Relaxed structures from a DFT study of the reaction Al-O + NH3 → Al-NH2 + H-O of one molecule with one Al-O bond in amorphous HfAl2O5

They can include metastable forms, forms that only their symmetry keeps from distorting, and reference structures, such as a clean host or a free molecule. Many lattices were held, and may come from another functional. Learned potentials proposed many of the starting structures, and made any amorphous part.

A cell of the film with the gas or its products, at a minimum along the reaction's path (28 Al, 3 H, 14 Hf, 1 N and 70 O atoms), relaxed in r2SCAN+rVV10:
116
Lattice="10.7023 0.4296 -0.0878 0.433 10.5513 0.0569 -0.091 0.0595 11.0292" pbc="T T T"
O 6.898 6.667 0.131
O 1.142 8.785 0.052
O 2.008 4.575 0.321
Al 9.411 4.604 0.332
Al 3.611 5.683 0.427
O 0.104 1.021 0.51
O 5.294 1.959 0.615
H 7.673 2.02 0.573
O 9.934 6.224 0.763
O 4.324 7.408 0.786
O 7.813 4.071 0.919
N 7.557 1.134 1.073
Al 3.865 1.068 1.174
O 9.794 9.56 1.241
H 8.49 0.797 1.295
O 2.481 2.158 1.3
Al 5.982 7.655 1.27
O 6.775 9.257 1.319
O 10.792 3.892 1.48
O 1.176 6.985 1.724
O 2.903 9.726 1.707
H 6.992 1.26 1.921
Al 10.668 2.18 2.173
O 3.683 5.037 2.154
Hf 0.996 8.997 2.235
Al 8.338 9.194 2.178
Hf 2.001 3.867 2.385
Al 7.544 3.298 2.524
O 8.438 7.477 2.534
O 9.025 2.347 2.805
Hf 10.353 6.646 2.769
O 4.174 0.69 2.866
O 5.897 6.944 2.9
O 6.648 4.633 3.21
O 0.256 0.18 3.26
Al 7.508 6.221 3.324
O 6.648 1.978 3.426
Al 4.904 4.946 3.391
Al 3.583 9.772 3.417
O 1.199 2.435 3.58
O 9.064 5.318 3.731
O 8.466 10.122 3.652
O 1.175 5.174 3.827
O 2.324 8.449 3.763
O 10.54 8.359 3.859
Al 8.218 1.362 4.146
Al 5.029 1.685 4.066
O 4.434 3.381 4.232
O 4.828 8.942 4.309
Al 1.139 1.022 4.581
Al 5.533 7.411 4.708
O 4.549 5.933 4.843
O 7.243 6.65 5.033
Al 9.562 9.483 5.003
O 3.006 10.639 4.967
O 8.386 2.821 5.231
Al 1.757 8.08 5.346
O 9.036 0.579 5.508
O 5.149 0.694 5.524
Hf 8.528 4.685 5.638
Al 1.213 4.927 5.562
Al 4.539 9.728 5.944
O 2.48 3.829 6.092
O 0.579 1.421 6.21
O 10.553 4.582 6.216
O 0.446 8.975 6.164
Hf 4.528 4.399 6.255
O 1.358 6.571 6.287
O 5.78 8.186 6.406
O 8.71 8.613 6.351
O 6.648 4.606 6.564
O 2.993 8.635 6.61
Al 7.47 7.332 6.659
Al 8.968 1.69 6.873
Al 1.695 2.581 7.052
O 8.999 6.275 7.119
O 5.075 2.801 7.246
Al 5.554 1.077 7.252
O 7.251 1.498 7.364
O 2.698 1.202 7.493
Hf 10.279 7.932 7.51
Hf 1.646 10.259 7.519
O 8.723 3.416 7.607
O 3.878 5.57 7.691
O 5.023 10.129 7.728
Al 6.87 3.252 7.772
O 10.112 0.807 8.159
Hf 2.689 6.993 8.175
O 6.835 7.09 8.281
Al 5.652 8.493 8.296
Hf 9.991 4.753 8.379
O 1.044 3.193 8.536
O 1.124 8.441 8.539
O 0.563 5.967 8.776
Al 3.518 0.818 9.088
O 4.089 8.145 9.053
O 5.306 1.313 9.162
O 6.503 3.614 9.457
O 9.469 8.15 9.49
O 2.379 10.451 9.478
O 6.72 8.986 9.681
O 3.212 2.466 9.839
O 8.438 5.54 9.785
Al 7.781 7.387 9.761
O 8.109 0.416 9.902
O 10.074 3.727 10.116
Al 4.922 2.994 10.161
Hf 10.396 10.703 10.189
O 2.471 6.79 10.281
Hf 1.328 2.812 10.607
Al 6.723 4.994 10.585
Hf 0.447 6.888 10.72
Hf 6.692 10.727 10.665
O 4.867 4.762 10.802
Hf 3.119 8.878 10.807
O 4.451 10.459 10.879

A cell of the film with the gas or its products, at a minimum along the reaction's path (28 Al, 3 H, 14 Hf, 1 N and 70 O atoms), relaxed in r2SCAN+rVV10:
116
Lattice="10.7023 0.4296 -0.0878 0.433 10.5513 0.0569 -0.091 0.0595 11.0292" pbc="T T T"
O 6.918 6.725 0.035
O 2.009 4.623 0.296
Al 9.409 4.675 0.255
Al 3.616 5.734 0.422
O 0.115 1.085 0.508
O 5.262 2.238 0.666
O 7.802 4.137 0.706
O 9.934 6.293 0.703
O 4.332 7.454 0.808
Al 3.907 1.224 1.172
Al 6.013 7.621 1.245
O 9.767 9.566 1.177
N 7.319 1.18 1.27
O 2.464 2.204 1.306
O 6.772 9.228 1.325
H 8.249 0.803 1.437
O 10.77 3.975 1.456
O 1.176 7.027 1.698
O 2.871 9.734 1.714
H 6.709 0.764 1.967
Al 7.352 2.972 1.966
Al 10.599 2.259 2.143
O 3.688 5.024 2.116
Hf 0.972 9.027 2.23
Al 8.348 9.143 2.156
Hf 1.977 3.915 2.366
O 8.391 7.404 2.485
O 8.93 2.431 2.717
Hf 10.343 6.654 2.723
O 4.241 0.688 2.818
O 5.905 6.751 2.82
O 6.67 4.359 3.006
Al 7.523 6.023 3.216
O 0.14 0.231 3.25
Al 4.968 4.878 3.293
Al 3.6 9.773 3.382
O 1.134 2.477 3.553
O 8.457 10.108 3.627
H 6.64 0.655 3.671
O 9.116 5.303 3.712
O 6.604 1.649 3.782
O 1.189 5.224 3.81
O 10.484 8.387 3.768
O 2.299 8.481 3.762
Al 8.421 1.47 4.143
Al 4.829 1.648 4.192
O 4.41 3.355 4.193
O 4.84 8.885 4.249
Al 1.113 1.045 4.535
Al 5.571 7.347 4.621
O 2.591 0.171 4.778
O 4.59 5.873 4.765
O 7.261 6.598 4.945
Al 9.565 9.474 4.966
O 8.62 2.818 5.271
Al 1.828 8.097 5.364
O 9.071 0.554 5.5
Al 1.264 4.954 5.54
O 5.073 0.605 5.572
Hf 8.6 4.707 5.599
Al 4.616 9.61 5.965
O 2.516 3.832 6.06
O 0.477 8.962 6.131
O 0.608 1.413 6.2
Hf 4.556 4.412 6.216
O 10.617 4.603 6.208
O 1.435 6.585 6.275
O 5.799 8.15 6.349
O 8.73 8.603 6.303
O 6.692 4.576 6.464
Al 7.491 7.323 6.589
O 3.054 8.689 6.588
Al 9.013 1.701 6.857
Al 1.723 2.591 7.025
O 9.033 6.285 7.05
O 5.097 2.776 7.147
Al 5.574 1.06 7.254
O 7.275 1.495 7.313
O 2.732 1.213 7.483
Hf 10.321 7.955 7.475
Hf 1.669 10.28 7.532
O 8.744 3.426 7.62
Al 6.897 3.251 7.697
O 3.923 5.589 7.652
O 5.09 10.11 7.765
O 10.128 0.792 8.172
Hf 2.755 7.016 8.199
O 6.906 7.161 8.248
Hf 10.025 4.779 8.337
Al 5.724 8.525 8.342
O 1.075 3.204 8.51
O 1.195 8.442 8.49
O 0.58 6.004 8.762
Al 3.543 0.876 9.094
O 4.161 8.147 9.082
O 5.321 1.385 9.172
O 6.441 3.733 9.316
O 9.52 8.256 9.441
O 2.451 10.46 9.466
O 8.497 5.628 9.695
Al 7.854 7.469 9.728
O 6.825 9.078 9.682
O 3.222 2.522 9.826
O 8.097 0.656 9.968
Al 4.914 3.121 10.117
O 10.105 3.779 10.082
Hf 10.346 10.773 10.24
O 2.49 6.848 10.283
Al 6.735 5.084 10.442
Hf 1.335 2.864 10.591
O 4.866 4.886 10.715
Hf 0.467 6.956 10.689
Hf 6.718 10.826 10.689
Hf 3.146 8.947 10.837
O 4.48 10.57 10.937
O 1.066 8.911 11.06

A cell of the film after the reaction (28 Al, 3 H, 14 Hf, 1 N and 70 O atoms), relaxed in r2SCAN+rVV10:
116
Lattice="10.7023 0.4296 -0.0878 0.433 10.5513 0.0569 -0.091 0.0595 11.0292" pbc="T T T"
H 7.982 2.011 0.096
O 6.975 6.694 0.133
O 1.127 8.742 0.052
O 1.893 4.651 0.289
Al 9.407 4.651 0.279
Al 3.667 5.74 0.417
O 0.075 1.031 0.538
O 5.3 2.158 0.6
O 7.814 4.167 0.787
O 9.941 6.246 0.802
O 4.382 7.483 0.756
N 7.641 1.503 0.92
Al 3.899 1.233 1.125
H 8.471 0.999 1.224
Al 6.061 7.759 1.206
O 2.468 2.221 1.349
O 9.782 9.659 1.292
O 10.745 3.873 1.394
O 6.825 9.39 1.413
O 2.862 9.693 1.679
O 1.176 7.032 1.781
Al 7.339 2.993 2.097
O 3.665 5.01 2.082
Al 10.513 2.243 2.226
Hf 0.986 9.066 2.266
Al 8.363 9.261 2.279
Hf 1.912 3.939 2.358
O 4.389 0.535 2.629
O 8.463 7.526 2.581
H 6.231 0.977 2.74
Hf 10.336 6.715 2.828
O 5.991 6.961 2.789
O 8.896 2.417 2.909
O 6.591 4.464 2.94
Al 7.518 6.072 3.149
O 0.236 0.262 3.273
O 6.423 1.746 3.314
Al 4.888 4.706 3.29
Al 3.66 9.797 3.321
O 1.011 2.596 3.584
O 9.1 5.277 3.634
O 1.204 5.257 3.845
O 2.305 8.678 3.837
O 8.473 10.2 3.754
O 10.586 8.438 3.947
Al 4.568 1.494 4.163
Al 8.066 1.482 4.227
O 4.296 3.262 4.175
O 4.825 8.881 4.257
O 2.854 0.597 4.463
Al 1.21 1.142 4.493
Al 5.581 7.31 4.535
O 4.614 5.811 4.673
O 7.309 6.507 4.918
O 7.724 2.961 5.145
Al 9.563 9.625 5.094
Al 1.67 8.152 5.34
O 5.191 0.573 5.54
Hf 8.486 4.656 5.535
O 9.031 0.794 5.578
Al 1.229 4.938 5.57
Al 4.813 9.486 5.983
O 2.513 3.866 6.137
O 10.53 4.567 6.12
O 0.832 1.325 6.2
Hf 4.592 4.474 6.226
O 0.409 9.053 6.245
O 1.397 6.617 6.29
O 5.781 7.944 6.258
O 8.697 8.627 6.346
O 3.004 8.842 6.509
Al 7.46 7.249 6.59
O 6.651 4.806 6.693
Al 1.86 2.535 7.077
O 5.129 2.805 7.108
O 9.038 6.285 7.076
Al 8.913 1.526 7.17
Al 5.517 1.056 7.269
O 7.21 1.462 7.496
O 8.753 3.348 7.491
Hf 10.265 7.952 7.535
O 2.884 1.157 7.559
Hf 1.724 10.261 7.585
Al 6.876 3.278 7.675
O 3.915 5.604 7.669
O 5.315 9.979 7.683
O 10.139 0.759 8.25
Hf 2.696 6.995 8.188
Hf 10.008 4.742 8.285
O 6.966 7.269 8.294
O 1.042 3.12 8.5
O 1.201 8.432 8.518
Al 5.725 8.508 8.514
O 0.587 5.952 8.759
O 4.067 8.211 9.031
Al 3.482 0.925 9.246
O 5.246 1.359 9.169
O 6.505 3.671 9.364
O 9.552 8.193 9.535
O 2.349 10.541 9.564
O 8.5 5.612 9.713
Al 7.875 7.45 9.813
O 3.185 2.579 9.897
O 6.669 8.981 9.944
O 8.505 10.846 9.91
O 10.034 3.739 10.045
Al 4.928 3.108 10.1
O 2.525 6.805 10.285
Hf 10.354 10.646 10.295
Al 6.763 5.054 10.503
Hf 1.244 2.81 10.627
O 4.889 4.867 10.703
Hf 0.51 6.806 10.764
Hf 3.103 8.92 10.828
Hf 6.711 10.852 10.758
O 4.437 10.56 10.91

A cell of the film with the gas or its products, at a minimum along the reaction's path (28 Al, 3 H, 14 Hf, 1 N and 70 O atoms), relaxed in r2SCAN+rVV10:
116
Lattice="10.7325 -0.2375 -0.228 -0.2311 10.6139 0.0199 -0.227 0.023 10.953" pbc="T T T"
O 9.215 3.967 -0.13
O 9.499 0.057 0.033
Al 9.067 7.26 -0.017
Hf 3.74 6.499 0.116
O 4.249 4.626 0.316
Hf 8.784 2.046 0.448
O 10.466 8.455 0.427
Al 5.341 3.285 0.476
O 5.476 9.744 0.621
Hf 0.412 5.23 0.793
O 1.89 6.46 0.765
Al 6.174 8.149 0.915
O 7.01 3.275 1.084
O 0.235 2.603 1.151
Al 7.933 4.802 1.239
O 7.923 8.142 1.198
Al 4.49 0.203 1.296
O 4.613 1.969 1.397
O 9.424 6.046 1.406
O 2.64 10.005 1.4
O 4.968 7.083 1.595
Hf 9.384 9.705 1.792
O 8.453 0.892 2.145
O 0.581 0.212 2.448
O 7.056 5.874 2.532
Al 0.975 1.948 2.603
O 8.835 3.654 2.579
O 0.984 4.777 2.751
Al 8.541 6.831 2.799
O 4.708 0.2 3.124
O 2.595 1.688 3.199
Al 7.944 2.215 3.219
Al 4.407 2.136 3.283
Al 5.358 6.591 3.321
O 9.285 8.351 3.383
O 4.158 4 3.491
Hf 2.148 10.187 3.461
Al 10.238 4.125 3.592
O 5.996 8.254 3.614
Al 2.569 4.989 3.746
O 3.525 6.505 3.731
O 6.295 2.449 3.755
O 1.299 8.403 3.803
O -0.019 2.574 3.855
O 9.463 5.853 4.054
Al 5.104 9.575 4.253
H 7.213 7.532 4.704
O 3.483 9.161 4.735
O 8.5 1.45 4.769
Al 10.286 1.303 4.946
Al 5.412 3.979 4.874
O 0.805 0.215 5.031
O 5.723 5.781 4.99
O 1.345 6.284 5.042
Al 2.682 7.564 4.965
O 1.933 3.937 5.073
Hf -0.138 7.811 5.077
O 4.526 2.167 5.228
O 10.019 3.944 5.417
N 7.818 7.288 5.507
H 8.392 8.13 5.661
O 7.042 3.713 5.824
O 5.881 10.21 5.754
Hf 6.701 1.626 5.894
Hf 8.491 5.155 6.112
Al 0.774 5.056 6.182
H 7.135 7.392 6.291
Hf 2.954 2.911 6.401
O 9.783 8.769 6.372
O 3.503 6.957 6.504
O 1.502 8.544 6.454
O 4.448 4.296 6.555
O 10.351 6.189 6.642
Al 5.027 6.101 6.691
O -0.127 1.689 6.901
Hf 0.633 10.382 7.101
O 2.498 1.141 7.161
Al 5.616 9.29 7.245
O 6.037 7.601 7.331
O 8.096 1.098 7.436
O 1.504 4.256 7.508
O 5.633 2.062 7.577
Al 9.423 2.253 7.701
O 8.919 3.914 7.881
O 8.137 6.191 7.972
O 4.11 9.178 8.048
Hf 9.799 7.607 8.145
Hf 2.581 7.923 8.117
Al 5.103 3.711 8.255
O 5.664 5.397 8.291
O 3.343 3.045 8.625
O 10.135 9.754 8.591
O 1.903 9.997 8.7
O 6.233 10.101 8.717
Al 2.904 1.065 8.918
Al 2.292 4.461 9.028
Al 6.628 6.81 8.973
O 2.975 6.071 9.083
Al 5.895 1.35 9.185
O 0.844 7.881 9.206
Hf 8.293 10.422 9.171
Al 8.636 4.97 9.326
O 9.833 1.827 9.355
O 8.183 8.256 9.41
O 4.377 0.574 9.784
O 5.608 3.033 9.786
Al 4.665 9.384 9.803
O 9.899 6.142 9.877
O 7.346 1.26 10.115
O 5.507 7.719 10.116
O 1.714 1.114 10.285
O 1.129 4.051 10.275
O 3.068 8.513 10.295
Al 0.575 2.381 10.468
O 7.419 5.896 10.459
Hf 1.207 9.483 10.604

A cell of the film with the gas or its products, at a minimum along the reaction's path (28 Al, 3 H, 14 Hf, 1 N and 70 O atoms), relaxed in r2SCAN+rVV10:
116
Lattice="10.7325 -0.2375 -0.228 -0.2311 10.6139 0.0199 -0.227 0.023 10.953" pbc="T T T"
O 9.344 3.996 -0.079
O 9.493 0.069 0.047
Al 9.205 7.313 0.014
Hf 3.856 6.556 0.092
Hf 8.887 2.054 0.455
O 4.461 4.768 0.512
Al 5.412 3.322 0.582
O 5.564 9.842 0.636
O -0.187 8.766 0.675
O 2.032 6.539 0.827
Hf 0.557 5.324 0.854
Al 6.249 8.233 0.95
O 7.118 3.247 1.12
Al 8.121 4.789 1.131
O 0.314 2.586 1.187
O 8.002 8.206 1.207
Al 4.526 0.231 1.326
O 4.594 2.002 1.435
O 9.637 6.143 1.426
O 2.686 10.001 1.4
O 4.922 7.323 1.63
Hf 9.371 9.762 1.836
O 8.469 0.934 2.15
O 7.298 5.951 2.192
O 0.591 0.208 2.45
O 8.86 3.716 2.612
Al 0.983 1.929 2.659
O 0.95 4.836 2.841
Al 8.663 6.899 2.762
H 6.639 5.465 2.954
O 4.728 0.201 3.145
Al 7.867 2.296 3.154
O 2.566 1.58 3.283
Al 4.327 2.085 3.324
Al 4.986 6.85 3.303
O 9.259 8.428 3.433
Hf 2.126 10.12 3.424
O 3.846 3.83 3.625
O 6.209 2.486 3.697
Al 10.218 4.136 3.66
O 5.766 5.358 3.77
O 3.366 6.537 3.843
O 5.903 8.262 3.785
O -0.005 2.592 3.885
Al 2.465 4.983 3.883
O 1.25 8.382 3.851
O 9.359 5.965 4.156
Al 5.068 9.638 4.362
O 8.451 1.514 4.72
Al 5.387 3.937 4.724
H 6.73 6.179 4.772
O 3.428 9.207 4.771
Al 10.227 1.315 4.943
O 0.694 0.17 5.043
Al 2.616 7.62 5.109
Hf -0.201 7.841 5.142
O 1.838 3.952 5.228
O 1.322 6.299 5.178
O 4.577 2.125 5.314
O 9.978 3.957 5.447
O 7.026 3.733 5.745
N 6.893 6.428 5.747
H 7.154 7.411 5.778
O 5.877 10.28 5.821
Hf 6.727 1.685 5.921
Al 0.709 5.056 6.276
Hf 8.458 5.088 6.298
Hf 3.078 3.021 6.415
O 4.61 4.512 6.399
O 9.684 8.728 6.395
O 3.695 7.095 6.537
O 1.501 8.551 6.494
O 10.308 6.198 6.695
Al 5.279 6.294 6.848
O -0.154 1.697 6.889
Hf 0.611 10.437 7.09
O 2.459 1.285 7.195
Al 5.695 9.39 7.329
O 8.138 1.099 7.435
O 5.729 2.198 7.635
O 1.358 4.274 7.642
O 6.173 7.782 7.603
Al 9.464 2.248 7.753
O 8.851 3.868 7.99
O 8.223 6.217 8.081
Hf 2.655 8.007 8.141
O 4.15 9.312 8.068
Hf 9.831 7.638 8.152
Al 5.192 3.822 8.311
O 5.733 5.486 8.418
O 3.45 3.263 8.536
O 10.157 9.802 8.574
O 1.922 10.036 8.667
O 6.262 10.201 8.823
Al 2.933 1.04 8.902
Al 2.303 4.549 9.026
O 3.023 6.136 9.097
Al 6.758 6.904 9.084
Hf 8.559 -0.161 9.164
Al 5.933 1.45 9.24
O 0.898 7.936 9.216
O 9.959 1.861 9.387
Al 8.747 5.008 9.386
O 8.254 8.286 9.48
O 4.409 0.654 9.801
Al 4.733 9.462 9.831
O 5.586 3.1 9.87
O 10.029 6.16 9.915
O 7.468 1.431 10.032
O 5.568 7.757 10.21
O 1.792 1.137 10.296
O 3.138 8.584 10.281
O 1.298 4.088 10.391
Al 0.69 2.431 10.512
O 7.556 5.916 10.503
Hf 1.254 9.518 10.604

A cell of the film after the reaction (28 Al, 3 H, 14 Hf, 1 N and 70 O atoms), relaxed in r2SCAN+rVV10:
116
Lattice="10.7325 -0.2375 -0.228 -0.2311 10.6139 0.0199 -0.227 0.023 10.953" pbc="T T T"
O 9.539 0.13 0.009
O 9.424 4.034 -0.05
Al 9.21 7.32 0.017
Hf 3.833 6.523 0.06
Hf 8.917 2.089 0.399
Al 5.415 3.328 0.592
O 4.523 4.806 0.607
O 5.583 9.832 0.61
O -0.191 8.784 0.672
O 2.027 6.549 0.847
Hf 0.587 5.299 0.946
O 7.161 3.283 0.981
Al 6.233 8.216 0.974
Al 8.141 4.809 1.129
O 8.002 8.221 1.206
Al 4.532 0.233 1.252
O 0.366 2.599 1.288
O 4.551 2.01 1.423
O 9.658 6.157 1.445
O 2.693 9.988 1.358
O 4.835 7.362 1.611
Hf 9.367 9.79 1.796
O 8.466 0.963 2.092
O 7.305 5.972 2.183
O 0.601 0.198 2.483
O 8.865 3.716 2.619
Al 1.004 1.907 2.764
Al 8.668 6.917 2.768
H 6.595 5.481 2.909
O 0.977 4.836 2.961
O 4.789 0.154 3.068
Al 7.865 2.295 3.131
Al 4.413 2.008 3.328
Al 4.933 6.852 3.27
O 2.604 1.519 3.374
O 9.283 8.442 3.425
Hf 2.167 10.058 3.351
O 6.191 2.641 3.464
Al 10.188 4.156 3.711
O 5.698 5.338 3.673
O 5.922 8.232 3.724
O 3.352 6.501 3.89
O 1.271 8.351 3.866
O 0.051 2.626 3.989
O 3.772 3.693 3.996
Al 2.417 4.992 4.118
O 9.369 5.963 4.162
Al 5.118 9.625 4.335
O 8.448 1.477 4.656
Al 5.543 3.92 4.673
H 6.701 6.169 4.732
O 3.469 9.185 4.73
Al 10.201 1.308 4.989
O 0.61 0.14 5.069
Al 2.62 7.628 5.127
O 4.807 1.839 5.224
Hf -0.204 7.859 5.155
O 1.324 6.27 5.253
O 9.973 3.957 5.511
O 1.887 3.997 5.587
O 7.116 3.655 5.657
N 6.863 6.39 5.712
H 7.128 7.372 5.76
O 5.962 10.191 5.804
Hf 6.884 1.578 6.035
Hf 3.354 2.829 6.191
Hf 8.427 5.07 6.328
O 4.761 4.431 6.362
Al 0.668 5.066 6.407
O 9.691 8.737 6.426
O 3.696 7.048 6.542
O 1.518 8.548 6.475
O 10.272 6.223 6.7
Al 5.285 6.263 6.845
O -0.153 1.704 6.931
Hf 0.59 10.435 7.089
O 2.511 1.258 7.15
Al 5.742 9.37 7.338
O 8.147 0.907 7.379
O 5.681 2.185 7.625
O 6.182 7.749 7.598
Al 10.112 2.729 7.828
O 8.761 3.849 8.022
O 0.732 4.23 7.991
O 4.175 9.293 8.045
O 8.205 6.215 8.089
Hf 2.664 7.997 8.127
Hf 9.816 7.644 8.182
O 3.329 3.396 8.295
Al 5.115 3.829 8.285
O 5.696 5.48 8.442
O 10.208 9.793 8.632
O 1.932 10.002 8.628
Al 2.941 0.965 8.862
O 6.262 10.182 8.862
Al 2.152 4.512 8.99
Hf 8.585 -0.1 9.092
O 2.902 6.087 9.058
Al 6.753 6.894 9.094
Al 5.913 1.444 9.241
O 0.904 7.921 9.197
O 10.108 1.983 9.418
Al 8.758 5.02 9.404
O 8.252 8.298 9.477
O 4.398 0.615 9.808
Al 4.754 9.426 9.821
O 7.507 1.524 9.928
O 5.39 3.053 9.853
O 10.037 6.174 9.921
O 5.563 7.722 10.222
O 3.142 8.555 10.246
O 1.833 1.097 10.283
O 1.444 4.06 10.537
O 7.57 5.915 10.511
Al 0.801 2.413 10.646
Hf 1.234 9.497 10.559

A cell of the film with the gas or its products, at a minimum along the reaction's path (28 Al, 3 H, 14 Hf, 1 N and 70 O atoms), relaxed in r2SCAN+rVV10:
116
Lattice="10.4811 0.2632 -0.0373 0.2635 10.5905 -0.1359 -0.0382 -0.1349 10.8374" pbc="T T T"
Hf 4.727 6.846 -0.001
O 6.615 5.929 0.065
Hf 4.406 10.176 0.057
O 3.773 1.791 0.325
O 7.985 1.879 0.418
O 8.743 7.258 0.398
O 5.788 8.604 0.383
H 0.87 10.32 0.423
O 8.643 10.024 0.648
O 5.48 3.477 0.803
O 2.487 3.883 0.823
O 3.278 8.407 0.768
Al 9.8 8.67 0.918
Al 1.7 5.491 1.111
N 0.805 9.872 1.334
O 5.857 0.29 1.361
Hf 1.901 1.969 1.363
O 10.275 2.503 1.413
Al 7.703 6.352 1.449
O 10.583 5.454 1.49
H 1.72 9.494 1.555
O 7.969 4.588 1.709
Al 9.701 4.097 1.88
O 4.463 6.283 1.962
Al 6.292 9.123 2.05
O 3.238 0.435 2.059
H 0.496 10.518 2.077
Hf 5.035 1.904 2.212
Hf 8.205 0.86 2.301
O 7.154 7.594 2.539
Al 3.398 7.765 2.451
O 2.084 6.461 2.612
O 9.829 8.429 2.82
O 6.913 2.34 3.038
O 4.763 8.869 2.988
Al 4.653 5.076 3.243
O 7.456 10.003 3.153
O 3.907 3.385 3.275
O 9.761 0.706 3.41
O 1.578 1.863 3.389
O 2.338 8.91 3.383
O 9.353 3.706 3.536
Al 3.715 10.245 3.518
Al 7.591 3.898 3.625
O 6.295 5.101 3.817
Al 8.253 8.279 3.771
Al 0.723 8.44 3.949
O 4.921 0.772 4.019
Al 1.843 5.801 4.239
Al 2.528 2.946 4.427
O 1.244 4.194 4.424
Al 0.677 0.691 4.543
O 3.603 5.598 4.611
O 8.542 6.698 4.642
O 2.578 0.436 5.056
Al 10.039 3.801 5.146
O 0.849 7.004 5.078
O 0.537 9.646 5.237
O 7.856 9.185 5.276
Hf 6.391 0.309 5.394
O 7.995 4.151 5.445
Al 7.018 5.801 5.536
O 0.082 1.892 5.683
O 7.899 1.533 5.781
O 5.945 7.22 5.888
Al 9.677 6.629 6.031
O 3.101 3.266 6.122
Al 4.076 4.768 6.139
O 5.766 4.581 6.372
O 5.284 9.724 6.419
Al 3.599 10.369 6.35
O 10.29 5.018 6.451
O 2.918 8.759 6.522
O 5.544 1.707 6.769
Al 1.133 8.616 6.757
O 9.893 8.164 6.965
Hf 7.016 3.149 7.081
O 8.079 6.46 7.053
Hf 7.574 8.485 7.106
Hf 9.47 1.056 7.169
O 3.557 5.979 7.238
Hf 4.581 7.732 7.23
O 7.884 10.479 7.545
O 8.965 2.928 7.629
O 0.813 10.107 7.713
O 3.108 0.858 7.837
Al 2.538 2.807 7.792
O 0.923 2.103 8.148
O 1.481 7.437 8.289
Al 4.956 1.393 8.438
Hf 10.291 4.275 8.4
O 1.822 4.372 8.48
O 6.21 7.619 8.498
O 7.25 4.59 8.749
Al 2.736 5.861 8.846
Al 10.233 7.854 8.798
Al 1.577 0.502 8.907
O 3.966 2.814 8.868
O 9.776 6.138 8.981
O 8.499 8.527 9.032
O 6.589 2.123 9.094
O 3.78 7.556 9.201
O 9.229 0.886 9.282
Hf 7.765 6.521 9.32
O 5.589 10.541 9.312
O 2.696 9.837 9.732
Hf 7.743 10.651 9.679
O 4.186 5.055 9.837
Al 2.143 8.105 10.015
O 9.321 3.668 10.163
O 0.37 8.201 10.373
O 1.02 1.244 10.46
Hf 7.15 3.568 10.51
Al 9.742 1.991 10.568
Al 3.938 3.427 10.556
O 2.152 6.283 10.56

A cell of the film with the gas or its products, at a minimum along the reaction's path (28 Al, 3 H, 14 Hf, 1 N and 70 O atoms), relaxed in r2SCAN+rVV10:
116
Lattice="10.4811 0.2632 -0.0373 0.2635 10.5905 -0.1359 -0.0382 -0.1349 10.8374" pbc="T T T"
O 6.54 5.88 0.045
Hf 4.688 6.846 0.005
Hf 4.423 10.186 0.046
O 3.77 1.761 0.3
O 7.985 1.856 0.406
O 8.634 7.127 0.375
O 5.781 8.59 0.409
H 0.706 10.159 0.379
O 8.706 9.99 0.668
O 5.46 3.454 0.796
O 3.277 8.439 0.788
O 2.501 3.881 0.859
Al 9.61 8.471 0.916
Al 1.717 5.473 1.127
N 1.181 10.406 1.243
Hf 1.883 1.842 1.338
O 5.904 0.288 1.351
O 10.252 2.516 1.403
O 10.573 5.497 1.454
Al 7.569 6.281 1.463
H 1.81 9.639 1.461
O 7.945 4.55 1.69
Al 9.704 4.123 1.845
O 4.464 6.298 1.977
H 0.493 10.486 2.015
O 3.365 0.468 2.105
Al 6.279 9.126 2.068
Hf 5.041 1.9 2.211
Hf 8.221 0.85 2.288
O 7.169 7.597 2.531
Al 3.389 7.783 2.463
O 2.083 6.478 2.622
O 9.854 8.433 2.759
O 6.937 2.325 3.04
O 4.767 8.855 3.032
O 7.479 9.985 3.153
O 3.96 3.397 3.31
Al 4.659 5.09 3.258
O 9.803 0.614 3.359
O 1.604 1.859 3.393
O 2.318 8.955 3.354
O 9.366 3.761 3.514
Al 3.743 10.254 3.549
Al 7.6 3.891 3.612
O 6.324 5.131 3.781
Al 8.257 8.29 3.771
Al 0.723 8.458 3.938
O 4.955 0.769 4.049
Al 1.846 5.817 4.245
Al 2.547 2.963 4.406
O 1.258 4.206 4.416
Al 0.692 0.682 4.516
O 3.607 5.627 4.62
O 8.557 6.719 4.645
O 2.582 0.421 5.075
Al 10.055 3.816 5.119
O 0.836 7.015 5.07
O 0.528 9.643 5.249
O 7.861 9.179 5.289
Hf 6.39 0.302 5.419
O 7.991 4.149 5.432
Al 7.024 5.805 5.524
O 0.029 1.883 5.614
O 7.893 1.532 5.786
O 5.951 7.219 5.896
Al 9.687 6.635 6.038
O 3.103 3.284 6.114
Al 4.068 4.789 6.146
O 5.759 4.584 6.34
O 10.296 5.018 6.445
O 5.27 9.716 6.435
Al 3.586 10.36 6.374
O 2.901 8.748 6.548
O 5.538 1.698 6.778
Al 1.114 8.637 6.785
O 9.897 8.157 7.001
Hf 7.003 3.146 7.061
O 8.083 6.445 7.056
Hf 7.602 8.485 7.124
Hf 9.494 1.088 7.15
Hf 4.588 7.741 7.238
O 3.536 5.995 7.253
O 8.947 2.938 7.632
O 7.905 10.472 7.56
O 0.814 10.127 7.725
Al 2.54 2.827 7.776
O 3.114 0.856 7.857
O 0.909 2.12 7.986
Al 4.947 1.39 8.448
Hf 10.292 4.274 8.394
O 1.457 7.493 8.382
O 1.815 4.377 8.503
O 6.221 7.618 8.499
O 7.193 4.567 8.727
Al 1.571 0.552 8.899
O 3.965 2.825 8.861
Al 2.728 5.869 8.871
Al 10.221 7.866 8.877
O 9.773 6.141 8.991
O 6.589 2.092 9.093
O 8.504 8.519 9.079
O 3.78 7.602 9.212
O 9.255 0.888 9.293
Hf 7.73 6.464 9.293
O 5.596 10.521 9.302
Hf 7.498 0.066 9.819
O 4.16 5.058 9.833
O 2.647 9.887 9.78
O 9.271 3.696 10.149
Al 2.139 8.136 10.068
O 1.046 1.512 10.316
Hf 7.12 3.536 10.5
O 0.35 8.208 10.541
Al 9.753 2.036 10.551
Al 3.896 3.423 10.565
O 2.179 6.308 10.594
